Relaxed crystal structures

MnCr2O5 (P-1), relaxed in PBE+U:
{"group": "P-1", "cell": {"a": 5.608, "b": 5.07, "c": 7.183, "alpha": 91.82, "beta": 110.17, "gamma": 62.02}, "sites": [["Cr", "1a", 0, 0, 0], ["Cr", "1b", 0, 0, 0.5], ["Cr", "2i", 0.753, 0.6166, 0.2851], ["Mn", "2i", 0.7355, 0.6373, 0.7813], ["O", "2i", 0.1599, 0.2559, 0.4552], ["O", "2i", 0.1426, 0.5877, 0.9302], ["O", "2i", 0.6118, 0.0468, 0.846], ["O", "2i", 0.6273, 0.3498, 0.3458], ["O", "2i", 0.0048, 0.798, 0.2491]]}
